Relaxed structures: amorphous SiO2/HfO2 with an oxide layer of 75% Ti and 25% U

Each slab has the added oxide between SiO2 below and HfO2 above. Learned potentials melted, quenched and relaxed it. DFT then relaxed only its middle, for up to 12 steps.

A slab (Hf24O114Si24Ti6U2), relaxed in r2SCAN:
170
Lattice="10.5 0 0 0 10.5 0 0 0 29" pbc="T T F"
O 3.676 7.601 5.045
O 3.082 10.198 5.179
O 2.122 2.226 5.342
O 2.661 4.949 5.335
O 5.307 5.463 5.26
O 0.123 4.007 5.537
Si 3.829 6.07 5.642
O 5.762 9.239 5.552
Si 4.127 9.036 5.724
O 0.396 0.261 5.77
O 7.866 4.524 5.794
O 7.292 7.121 5.785
O 8.358 9.813 5.849
Si 1.979 0.696 5.917
O 8.884 2.026 5.895
Si 1.704 3.715 5.898
Si 6.698 5.622 6.141
Si 9.169 3.607 6.219
Si 7.172 8.71 6.218
Si 9.377 0.523 6.347
O 3.804 6.419 7.225
O 4.008 9.13 7.341
O 2.336 0.606 7.512
O 1.901 3.538 7.501
O 6.119 5.39 7.693
O 9.402 3.874 7.804
O 7.287 8.563 7.852
O 9.405 0.626 7.974
O 8.967 6.445 8.088
Si 3.455 10.267 8.336
Si 4.685 5.792 8.416
Si 9.754 5.168 8.709
O 0.86 5.498 8.761
Si 8.414 7.812 8.762
O 4.608 0.813 8.859
Si 2.058 4.342 8.895
O 3.672 4.667 9.019
O 9.504 8.894 9.184
O 4.873 7.011 9.44
Si 9.633 10.492 9.457
O 2.822 9.415 9.571
O 9.128 4.921 10.144
O 7.739 7.344 10.134
O 1.704 3.463 10.213
O 0.587 10.481 10.164
Si 4.983 1.307 10.403
O 8.65 0.763 10.525
O 6.255 2.354 10.495
Si 1.686 9.41 10.727
Si 4.646 6.921 11.019
O 3.661 1.95 11.08
O 1.122 7.909 11.173
O 5.555 0.091 11.332
O 3.379 5.986 11.312
Ti 7.754 2.048 11.513
Si 2.323 2.761 11.553
O 5.961 6.194 11.606
Si 7.311 7.077 11.64
Si 9.266 4.97 11.737
O 4.47 8.317 11.779
O 8.802 3.46 12.098
O 0.222 5.572 12.111
O 2.279 9.96 12.094
O 7.028 8.53 12.298
O 1.258 1.892 12.371
O 8.327 6.111 12.427
Si 5.593 9.341 12.361
Si 0.834 7.036 12.534
O 2.801 3.877 12.665
Si 3.141 5.423 12.799
O 7.173 1.687 13.21
O 2.087 6.465 13.446
O 0.002 7.955 13.58
Hf 1.624 0.378 13.664
O 4.51 5.581 13.698
O 5.423 9.696 13.91
O 2.899 1.532 14.614
O 2.627 9.398 14.631
Si 6.992 2.119 14.772
O 5.581 2.987 15.019
O 8.344 8.704 15.14
O 0.181 10.377 15.108
Ti 10.084 8.634 15.246
O 8.091 3.237 15.251
O 6.114 7.15 15.364
Ti 3.862 2.565 15.597
U 5.101 5.559 15.607
Hf 6.486 9.336 15.565
O 6.982 0.782 15.666
O 3.263 4.307 15.726
O 0.197 4.872 15.668
O 0.15 2.143 16.066
O 3.414 6.753 16.075
Ti 9.616 3.555 16.202
O 0.979 7.648 16.348
Hf 2.84 8.697 16.319
Hf 1.703 5.67 16.657
O 4.677 9.269 16.836
Ti 0.296 0.598 17.097
O 3.831 2.132 17.336
O 9.948 9.367 17.298
O 5.467 5.347 17.524
O 7.02 8.841 17.539
O 1.889 9.965 17.74
O 9.336 3.786 18.082
O 9.249 0.982 18.215
O 2.486 4.531 18.23
O 0.427 6.079 18.269
O 1.131 1.751 18.43
O 6.097 0.524 18.545
O 2.614 7.419 18.616
Hf 0.704 8.259 18.654
Hf 8.306 9.673 18.671
Ti 3.888 3.293 18.752
Hf 5.267 9.162 18.76
O 5.701 3.38 19.104
O 9.112 7.861 19.151
O 5.653 7.367 19.444
U 9.859 2.54 19.624
Hf 5.865 5.497 19.685
Hf 2.211 0.565 19.814
Hf 2.134 5.852 19.817
Hf 9.522 6.049 19.858
O 3.756 2.028 20.032
Hf 6.037 1.599 20.098
O 0.748 9.72 20.141
O 3.924 9.871 20.132
O 7.908 2.243 20.214
O 7.737 5.053 20.203
O 0.447 4.484 20.312
O 3.985 4.863 20.265
O 7.308 9.753 20.343
O 0.669 7.121 20.465
O 0.662 1.848 20.781
O 5.831 0.56 21.948
O 9.322 0.559 21.95
O 2.331 0.557 21.953
O 2.333 5.809 21.958
O 5.835 5.811 21.959
O 9.324 5.81 21.961
O 2.335 3.28 22.146
O 9.33 3.283 22.149
O 2.334 8.53 22.149
O 9.333 8.529 22.149
O 5.832 3.283 22.152
O 5.837 8.529 22.152
Hf 0.583 4.396 22.438
Hf 4.084 4.396 22.44
Hf 7.581 4.4 22.443
Hf 0.582 9.645 22.435
Hf 4.086 9.644 22.433
Hf 7.583 9.646 22.433
Hf 2.333 1.807 23.536
Hf 5.831 1.805 23.536
Hf 9.329 1.809 23.535
Hf 2.334 7.059 23.541
Hf 5.835 7.058 23.546
Hf 9.332 7.06 23.545
O 0.575 0.512 23.906
O 4.085 0.51 23.906
O 7.578 0.512 23.907
O 0.584 5.762 23.913
O 4.083 5.762 23.915
O 7.58 5.763 23.923
O 0.584 2.953 23.959
O 4.08 2.952 23.965
O 7.581 2.954 23.966
O 0.584 8.205 23.964
O 4.084 8.204 23.963
O 7.586 8.207 23.968

A slab (Hf24O114Si24Ti6U2), relaxed in r2SCAN:
170
Lattice="10.5 0 0 0 10.5 0 0 0 29" pbc="T T F"
O 2.317 4.683 5.063
O 10.159 4.002 5.226
O 4.77 3.497 5.257
O 4.715 6.122 5.334
O 7.372 3.883 5.615
Si 3.841 4.795 5.656
O 1.594 2.268 5.837
Si 1.159 3.825 5.852
O 6.919 7.622 5.868
O 6.469 1.469 6.089
Si 6.066 3.047 6.14
O 2.811 0.039 6.21
Si 8.874 3.632 6.177
O 8.157 9.908 6.21
Si 5.41 7.195 6.344
O 4.389 8.449 6.412
O 8.982 2.022 6.471
O 9.612 7.793 6.624
Si 7.846 0.887 6.766
Si 8.081 8.376 6.751
Si 2.26 1.358 6.986
Si 3.17 9.232 7.103
O 3.602 4.779 7.255
O 1.856 8.238 7.269
O 1.033 4.197 7.439
O 8.996 4.578 7.5
O 5.712 3.369 7.712
Si 0.318 7.854 7.745
O 3.384 2.216 7.798
O 5.585 6.609 7.859
O 1.217 0.791 8.089
Si 4.162 3.597 8.197
O 7.567 8.204 8.311
O 7.768 0.681 8.352
Si 10.361 4.846 8.353
O 0.245 6.421 8.519
O 3.718 9.927 8.479
O 10.392 9.069 8.721
Si 6.364 7.431 9.064
Si 0.413 0.032 9.24
O 5.65 0.773 9.73
O 10.162 3.921 9.669
O 9.921 1.19 9.778
O 4.078 3.924 9.762
O 5.443 8.552 9.796
Si 4.682 9.972 9.769
Si 7.252 0.989 9.851
O 7.783 2.516 10.115
Si 9.405 2.625 10.315
O 6.988 6.542 10.261
O 1.345 10.181 10.502
O 2.503 2.108 10.8
O 7.748 0.023 11.091
O 3.823 10.239 11.121
Si 3.466 3.372 11.155
Si 2.431 0.557 11.293
O 2.685 4.61 11.847
Ti 7.939 6.682 11.823
O 9.643 2.711 11.906
O 9.075 5.294 11.896
O 1.378 7.014 11.886
O 9.151 8.047 11.966
O 4.642 2.796 12.124
O 3.982 6.903 12.376
Si 2.597 6.109 12.491
Si 7.345 10.281 12.671
O 2.011 0.598 12.834
Si 9.318 3.982 12.847
O 6.414 8.958 12.81
O 6.483 1.12 13.034
Ti 0.134 7.792 12.976
O 6.863 6.322 13.283
Si 5.211 1.986 13.406
O 7.96 3.836 13.703
Hf 5.166 7.703 13.749
O 0.133 4.114 13.757
O 8.549 10.184 13.784
O 2.064 5.96 14.056
O 0.636 9.253 14.123
O 4.106 1.161 14.276
O 9.899 6.814 14.297
O 3.582 8.937 14.278
Ti 6.535 4.752 14.444
Ti 2.489 10.309 14.358
O 5.46 3.117 14.588
O 4.845 5.747 14.63
Si 1.279 4.686 14.714
O 2.446 3.621 14.962
Ti 9.555 9.592 15.215
O 2.261 0.932 15.873
Hf 3.751 2.53 15.851
O 5.549 7.845 15.886
O 8.309 8.271 15.936
O 7.141 5.04 16.08
O 0.589 5.052 16.149
O 10.03 0.451 16.269
O 6.582 0.644 16.324
Hf 9.723 6.69 16.285
Hf 4.412 6.173 16.546
O 0.271 8.307 16.597
O 4.678 4.208 17.061
O 2.737 6.793 17.245
Hf 6.815 8.088 17.405
Hf 0.958 1.165 17.458
O 4.468 1.653 17.584
O 2.253 2.905 17.645
O 10.307 2.972 17.773
O 8.248 6.443 17.832
U 6.394 0.853 18.116
O 7.533 2.805 18.062
Hf 6.686 4.721 18.094
O 5.68 6.5 18.111
O 7.902 9.768 18.052
O 2.118 9.971 18.088
Ti 0.958 4.374 18.249
O 0.316 6.217 18.219
Hf 1.518 7.993 18.222
O 5.295 9.389 18.343
O 10.282 0.898 19.191
Hf 9.076 2.747 19.429
U 3.774 2.873 19.362
O 5.311 3.979 19.537
O 10.411 8.246 19.548
Hf 3.669 9.924 19.47
Hf 9.265 6.403 19.619
Hf 9.114 9.771 19.625
O 2.394 4.399 19.697
O 10.32 4.422 19.745
O 5.182 1.079 19.816
O 2.587 1.243 19.927
O 7.845 4.713 19.851
O 2.703 8.242 19.916
O 7.852 1.066 19.995
O 7.885 8.015 20.003
O 3.719 2.86 21.636
O 8.97 2.857 21.639
O 3.715 6.367 21.633
O 8.967 6.356 21.638
O 3.721 9.858 21.631
O 8.973 9.851 21.639
O 1.194 2.86 21.827
O 6.447 2.858 21.833
O 1.191 6.361 21.827
O 6.442 6.358 21.83
O 1.196 9.859 21.826
O 6.447 9.858 21.832
Hf 2.312 1.109 22.116
Hf 7.562 1.107 22.125
Hf 2.308 4.612 22.118
Hf 7.559 4.61 22.123
Hf 2.311 8.11 22.115
Hf 7.56 8.108 22.123
Hf 4.975 2.857 23.22
Hf 10.227 2.857 23.22
Hf 4.972 6.359 23.218
Hf 10.225 6.358 23.219
Hf 4.974 9.857 23.217
Hf 10.229 9.855 23.219
O 0.876 1.107 23.64
O 3.683 1.111 23.588
O 6.123 1.107 23.645
O 8.936 1.11 23.594
O 0.873 4.609 23.642
O 3.679 4.614 23.589
O 6.12 4.609 23.646
O 8.933 4.61 23.593
O 0.875 8.108 23.642
O 3.682 8.114 23.589
O 6.122 8.106 23.645
O 8.933 8.107 23.596

A slab (Hf24O114Si24Ti6U2), relaxed in r2SCAN:
170
Lattice="10.5 0 0 0 10.5 0 0 0 29" pbc="T T F"
O 1.498 8.148 5.032
O 9.318 9.075 5.134
O 4.139 8.991 5.162
O 6.758 9.815 5.401
O 3.448 6.298 5.452
Si 2.994 7.885 5.635
Si 0.307 8.926 5.823
O 0.81 10.486 5.926
Si 5.265 9.789 6.088
Si 8.231 9.89 6.06
O 5.073 0.924 6.262
O 8.931 0.849 6.452
O 4.364 3.748 6.492
O 0.397 2.699 6.704
Si 3.603 5.219 6.713
Si 0.012 1.104 6.815
Si 4.455 2.186 7.099
O 2.082 4.79 7.143
O 2.825 8.132 7.243
O 10.45 8.149 7.241
O 2.952 1.601 7.298
O 5.263 8.869 7.465
O 8.076 9.159 7.493
Si 1.056 3.74 7.813
O 4.382 6.175 7.82
O 8.307 6.559 7.912
Si 4.171 7.804 8.101
Si 9.045 8.014 8.071
O 0.596 0.721 8.313
O 5.297 2.321 8.498
Si 2.056 1.378 8.631
O 6.665 4.502 8.613
O 10.365 4.466 8.619
O 1.804 2.922 9.055
Si 7.526 5.79 9.118
O 9.595 8.331 9.549
O 2.767 0.285 9.568
Si 5.988 3.312 9.561
O 3.972 8.307 9.612
O 6.646 6.913 9.929
Si 9.937 4.367 10.179
O 8.582 5.262 10.223
O 7.069 2.32 10.253
Si 3.372 9.555 10.446
O 9.596 2.841 10.635
O 4.979 3.944 10.707
Si 9.519 8.689 11.113
O 0.475 5.06 11.203
O 7.92 8.886 11.32
Si 8.213 2.421 11.39
Si 6.858 7.658 11.361
O 2.271 8.881 11.428
O 4.434 10.366 11.371
O 10.445 9.919 11.673
O 10.037 7.42 11.932
O 5.489 8.165 12.044
O 8.306 1.098 12.349
O 7.752 3.65 12.315
Si 4.576 3.769 12.308
O 4.61 2.164 12.529
Si 0.121 6.031 12.463
O 7.377 6.671 12.535
Si 1.37 9.75 12.474
Si 3.932 0.725 12.642
O 2.28 0.62 12.703
O 3.112 4.168 12.934
O 5.581 4.642 13.226
Ti 7.376 5.047 13.331
O 1.451 6.374 13.316
O 9.565 5.356 13.473
O 9.729 2.615 13.729
Si 8.984 1.205 13.838
O 1.274 8.953 13.915
O 4.532 0.089 14.039
U 5.658 8.47 14.126
O 3.801 7.965 14.169
O 7.416 9.204 14.227
O 10.155 0.202 14.336
Si 2.748 4.171 14.54
Ti 2.271 7.133 14.714
O 1.188 4.044 14.924
Ti 9.876 3.954 14.882
O 7.879 1.092 15.057
O 7.918 4.762 15.104
O 3.466 2.857 15.229
O 3.119 5.613 15.242
O 6.244 6.857 15.224
Ti 0.546 9.695 15.573
O 2.074 0.417 15.845
Ti 7.603 10.093 16.007
U 3.903 0.969 16.078
O 1.659 8.181 16.183
O 9.217 9.158 16.238
O 5.775 9.38 16.183
O 9.402 3.179 16.38
Ti 7.041 5.652 16.431
O 5.573 1.601 16.519
O 5.761 4.556 16.776
O 8.089 5.138 17.92
O 7.302 7.526 17.858
O 0.451 9.917 17.938
O 3.802 10.005 17.926
O 3.586 2.089 17.981
O 3.883 7.469 18.036
O 7.49 10.182 17.971
O 0.461 2.123 18.16
O 0.455 4.668 18.193
O 0.26 7.425 18.183
Hf 5.384 3.289 18.293
Hf 9.231 3.346 18.35
O 3.665 4.572 18.262
Hf 2.049 8.467 18.31
Hf 5.551 8.609 18.297
O 7.315 2.555 18.354
Hf 9.137 8.612 18.377
Hf 2.002 3.38 18.62
Hf 0.377 0.704 19.591
Hf 7.348 0.923 19.628
Hf 3.882 6.02 19.604
Hf 7.41 6.019 19.634
Hf 3.768 0.68 19.653
Hf 0.293 6.002 19.665
O 5.448 1.801 19.793
O 2.117 7.072 19.795
O 5.652 7.115 19.762
O 9.154 1.83 19.852
O 5.703 4.565 19.921
O 9.013 7.183 19.895
O 2.123 1.855 20.024
O 2.116 9.765 20.003
O 5.592 9.791 19.962
O 9.156 9.826 20.007
O 9.113 4.596 20.123
O 2.046 4.604 20.19
O 3.849 0.45 21.736
O 0.364 0.457 21.742
O 7.369 0.452 21.741
O 0.365 5.707 21.737
O 3.865 5.702 21.74
O 7.347 5.705 21.742
O 0.359 3.183 21.939
O 3.858 3.173 21.923
O 7.354 3.179 21.929
O 0.364 8.43 21.929
O 3.862 8.426 21.931
O 7.365 8.43 21.939
Hf 2.112 4.297 22.22
Hf 5.604 4.299 22.224
Hf 9.106 4.294 22.222
Hf 2.113 9.547 22.222
Hf 5.612 9.54 22.221
Hf 9.116 9.548 22.228
Hf 0.36 1.711 23.326
Hf 3.856 1.71 23.318
Hf 7.357 1.713 23.32
Hf 0.364 6.963 23.32
Hf 3.861 6.959 23.324
Hf 7.36 6.958 23.326
O 2.108 0.419 23.697
O 5.606 0.419 23.684
O 9.114 0.42 23.699
O 2.113 2.861 23.748
O 5.604 2.859 23.748
O 9.102 2.86 23.747
O 2.113 5.669 23.692
O 5.606 5.667 23.702
O 9.109 5.669 23.688
O 2.111 8.111 23.75
O 5.611 8.109 23.751
O 9.116 8.109 23.751

A slab (Hf24O114Si24Ti6U2), relaxed in r2SCAN:
170
Lattice="10.5 0 0 0 10.5 0 0 0 30" pbc="T T F"
O 9.98 6.447 5.496
O 8.835 9.25 5.517
O 1.002 4.284 5.842
O 8.344 1.584 5.924
Si 9.176 7.733 6.135
O 8.813 4.104 6.238
O 4.013 0.08 6.298
O 3.7 4.014 6.26
Si 10.143 5.045 6.337
O 7.734 7.048 6.327
O 5.351 8.254 6.291
Si 8.335 0.041 6.446
O 2.123 1.965 6.363
O 6.27 3.27 6.508
Si 2.203 3.553 6.668
O 1.362 9.98 6.722
Si 7.845 2.907 6.759
O 6.756 10.362 6.785
O 5.545 5.747 6.878
Si 5.262 9.753 6.914
Si 2.582 0.539 6.95
Si 6.294 7.138 7.008
Si 5.084 4.227 7.076
O 10.095 8.07 7.431
O 9.394 0.018 7.701
Si 0.196 9.522 7.787
O 10.331 5.324 7.939
O 1.98 3.914 8.256
O 7.871 2.614 8.374
O 2.798 0.661 8.55
O 4.989 9.603 8.501
O 4.756 4.007 8.646
O 6.611 7.559 8.555
Si 0.583 4.335 8.986
O 10.26 2.956 9.158
O 0.914 9.46 9.236
Si 5.959 8.737 9.471
Si 8.771 2.777 9.693
Si 2.047 10.463 9.841
O 5.974 1.833 10.034
Si 5.108 3.224 10.04
O 7.042 9.816 10.007
O 0.82 5.046 10.408
O 8.584 1.391 10.469
O 8.369 4.046 10.619
Si 7.093 0.795 10.659
O 5.099 8.135 10.688
O 1.36 1.106 10.761
O 2.945 9.558 10.816
O 3.769 2.842 10.895
O 5.818 4.354 10.938
Si 7.247 4.63 11.64
Si 4.057 8.83 11.727
O 7.397 6.23 11.812
Si 0.873 4.585 11.955
O 0.246 3.083 12.108
Si 0.924 1.606 12.227
O 6.967 0.685 12.252
Si 3.347 3.18 12.405
O 2.431 4.518 12.432
O 4.761 9.996 12.624
O 3.544 7.669 12.748
O 0.099 5.638 12.87
O 6.84 8.567 12.902
O 0.08 0.527 13.047
O 2.368 1.989 13.043
O 7.225 3.961 13.11
Si 7.229 7.05 13.21
Si 6.29 10.049 13.169
O 4.421 3.208 13.609
O 8.718 7.179 13.821
O 2.505 9.742 14.029
Si 10.19 6.625 14.071
O 6.129 6.284 14.162
O 0.799 7.87 14.248
Ti 3.03 8.092 14.454
Hf 5.981 4.262 14.626
Hf 0.681 10.052 14.664
O 6.637 10.497 14.67
Hf 3.103 2.336 15.315
O 1.273 1.303 15.448
O 4.393 0.843 15.622
O 10.232 6.034 15.56
O 4.445 8.495 15.561
O 6.718 2.67 15.692
O 2.617 6.483 15.691
O 4.205 4.066 15.925
O 9.881 9.181 16.04
Ti 6.309 1.001 16.125
O 9.378 3.009 16.13
O 1.743 3.696 16.146
O 7.059 8.256 16.18
O 6.852 5.125 16.332
O 1.971 9.1 16.473
Hf 0.752 7.426 16.562
Ti 0.395 2.401 16.832
Ti 2.867 5.049 16.819
U 5.77 7.198 16.842
Ti 8.127 4.001 17.067
Hf 3.583 10.102 17.151
O 7.752 0.408 17.252
O 2.867 1.65 17.432
Ti 9.314 9.89 17.659
O 10.401 0.751 17.833
O 1.409 5.951 17.866
O 4.335 6.058 17.899
O 5.367 0.914 17.959
O 9.006 5.307 17.985
O 4.584 8.614 18.145
O 10.214 7.878 18.295
O 0.315 3.357 18.354
O 7.443 2.944 18.453
O 6.938 7.146 18.482
O 3.379 3.923 18.852
Hf 6.957 0.784 19.238
Hf 3.637 1.969 19.275
O 3.178 10.397 19.26
U 10.379 6.024 19.401
O 8.35 9.707 19.356
Hf 3.947 5.545 19.885
Hf 7.266 8.185 20.138
Hf 4.016 8.816 20.15
Hf 0.156 2.866 20.209
O 5.914 9.796 20.191
Hf 7.287 3.723 20.304
O 5.715 4.815 20.282
O 1.206 4.87 20.256
O 2.711 7.207 20.27
O 5.715 2.032 20.425
O 9.19 4.474 20.391
O 1.99 1.996 20.531
O 8.844 1.899 20.555
O 8.953 7.119 20.626
O 5.396 7.279 20.636
O 0.289 3.204 22.259
O 3.788 3.203 22.263
O 7.292 3.207 22.265
O 0.294 8.453 22.272
O 3.803 8.456 22.27
O 7.298 8.458 22.275
O 0.294 0.679 22.454
O 3.794 0.68 22.46
O 7.294 0.684 22.466
O 0.294 5.932 22.458
O 3.794 5.933 22.458
O 7.294 5.934 22.465
Hf 2.043 1.798 22.744
Hf 9.045 1.799 22.748
Hf 5.543 1.798 22.751
Hf 2.045 7.049 22.753
Hf 5.545 7.05 22.757
Hf 9.045 7.052 22.758
Hf 0.292 4.462 23.842
Hf 3.79 4.463 23.844
Hf 7.292 4.464 23.849
Hf 0.296 9.717 23.85
Hf 3.795 9.715 23.852
Hf 7.295 9.716 23.856
O 2.041 3.173 24.213
O 5.541 3.173 24.218
O 9.043 3.175 24.216
O 2.047 8.424 24.221
O 5.546 8.426 24.226
O 9.046 8.425 24.23
O 2.042 0.366 24.275
O 5.542 0.366 24.28
O 9.049 0.367 24.277
O 2.043 5.613 24.273
O 5.54 5.612 24.28
O 9.045 5.614 24.278

A slab (Hf24O114Si24Ti6U2), relaxed in r2SCAN:
170
Lattice="10.5 0 0 0 10.5 0 0 0 29" pbc="T T F"
O 6.786 10.088 5.084
O 1.712 0.873 5.212
O 9.535 0.22 5.289
O 4.285 0.281 5.277
O 4.627 8.132 5.343
O 7.779 2.079 5.643
O 3.583 2.873 5.636
O 4.343 5.45 5.59
O 2.183 6.984 5.658
Si 5.308 9.598 5.694
Si 8.001 0.454 5.822
Si 3.167 1.306 5.844
Si 0.483 0.132 6.024
O 9.868 6.897 5.968
Si 3.774 6.914 6.054
O 8.024 4.979 6.234
O 0.832 9.074 6.297
Si 4.42 4.039 6.418
Si 0.841 7.464 6.446
Si 7.532 3.424 6.567
O 5.934 3.531 6.625
Si 8.569 6.41 6.857
O 7.524 7.674 7.099
O 5.565 9.463 7.291
O 3.092 1.121 7.45
O 7.997 10.326 7.351
O 0.487 0.898 7.47
O 3.866 6.94 7.699
O 8.294 2.97 7.918
O 3.903 4.361 7.933
Si 7.041 9.083 7.853
O 1.005 6.893 7.97
Si 1.804 0.98 8.415
O 9.058 6.115 8.368
Si 3.947 5.738 8.806
Si 10.185 7.085 9.078
O 9.765 8.714 9.221
O 2.256 10.182 9.328
O 1.801 2.218 9.438
O 7.231 9.126 9.438
Si 8.547 2.484 9.474
O 8.646 0.862 9.588
O 5.311 6.154 9.608
O 4.306 8.544 9.847
O 9.977 3.062 9.946
O 2.812 5.498 9.931
Si 8.668 9.758 9.937
Si 3.24 9.594 10.46
Si 0.741 2.373 10.647
O 7.561 3.115 10.642
O 10.189 6.534 10.589
Si 5.116 7.398 10.649
O 0.485 0.858 11.237
O 4.195 0.025 11.374
Si 3.046 5.66 11.522
O 6.397 7.801 11.514
O 2.276 8.904 11.568
O 8.775 9.742 11.556
O 1.309 3.306 11.833
O 4.08 6.864 11.792
Si 7.642 3.959 12.047
O 6.73 5.287 11.963
O 1.654 6.298 12.085
O 3.625 4.407 12.337
Ti 9.927 6.218 12.417
O 9.171 4.472 12.453
Si 1.758 7.851 12.65
Si 6.844 6.749 12.682
O 0.198 8.328 12.801
O 8.42 7.016 12.949
U 10.17 10.448 12.939
Si 4.217 0.398 12.954
O 2.905 1.382 13.025
Ti 2.6 3.115 13.107
O 5.622 1.152 13.163
O 7.104 3.159 13.347
O 9.757 1.718 13.355
O 5.941 6.887 13.989
O 2.374 7.695 14.086
Si 6.055 2.294 14.218
O 0.233 5.867 14.159
O 4.03 9.891 14.19
O 4.579 3.014 14.621
O 1.539 3.39 14.581
O 9.639 10.088 14.834
U 10.128 3.855 14.902
O 1.748 0.274 15.546
O 8.547 4.448 15.457
O 6.73 1.804 15.587
O 3.391 5.509 15.677
Hf 1.638 6.704 15.674
Hf 5.067 6.924 15.742
Ti 3.43 9.954 15.985
O 10.06 2.075 16.07
Ti 0.106 0.373 16.247
Ti 4.261 3.964 16.194
O 5.816 5.003 16.182
O 3.456 8.132 16.248
O 6.233 8.386 16.439
O 0.619 5.021 16.508
O 0.601 8.131 16.508
O 4.747 0.372 16.858
Hf 6.391 1.377 17.509
O 2.948 3.51 17.633
O 5.264 3.163 17.692
O 5.135 6.605 17.939
O 2.583 10.004 17.949
O 7.714 3.145 18.033
O 7.668 6.637 18.031
O 10.314 10.31 18.019
O 2.157 6.61 18.096
O 7.364 10.112 18.082
Hf 6.483 4.851 18.218
Ti 6.476 8.22 18.172
Hf 1.275 4.473 18.326
Hf 1.262 8.55 18.314
O 0.284 2.806 18.711
O 5.208 1.307 19.345
O 5.034 8.616 19.308
Hf 3.97 3.029 19.435
O 10.192 5.183 19.358
Hf 3.755 6.623 19.444
Hf 8.871 10.04 19.431
Hf 9.069 3.223 19.5
O 10.19 8.269 19.523
Hf 3.838 10.29 19.487
O 5.049 4.816 19.65
Hf 8.948 6.669 19.58
O 8.264 1.379 19.978
O 2.709 1.462 20.014
O 2.551 4.823 19.963
O 7.746 4.905 19.989
O 2.577 8.372 20.002
O 7.695 8.391 19.968
O 3.758 3.145 21.632
O 9.009 3.141 21.628
O 3.759 6.643 21.63
O 9.008 6.64 21.628
O 3.758 10.142 21.631
O 9.008 10.139 21.629
O 1.23 3.141 21.827
O 6.481 3.14 21.825
O 1.23 6.643 21.825
O 6.479 6.64 21.824
O 1.23 10.143 21.826
O 6.479 10.141 21.824
Hf 2.342 1.392 22.115
Hf 7.593 1.39 22.11
Hf 2.343 4.894 22.114
Hf 7.594 4.891 22.111
Hf 2.344 8.393 22.113
Hf 7.593 8.391 22.111
Hf 5.007 3.141 23.216
Hf 10.255 3.14 23.214
Hf 5.006 6.64 23.214
Hf 10.255 6.64 23.214
Hf 5.007 10.14 23.215
Hf 10.257 10.139 23.215
O 0.901 1.39 23.638
O 3.709 1.394 23.589
O 6.151 1.39 23.637
O 8.958 1.393 23.586
O 0.9 4.891 23.636
O 3.709 4.897 23.59
O 6.151 4.889 23.636
O 8.959 4.892 23.587
O 0.901 8.391 23.638
O 3.71 8.393 23.59
O 6.152 8.39 23.634
O 8.959 8.391 23.586
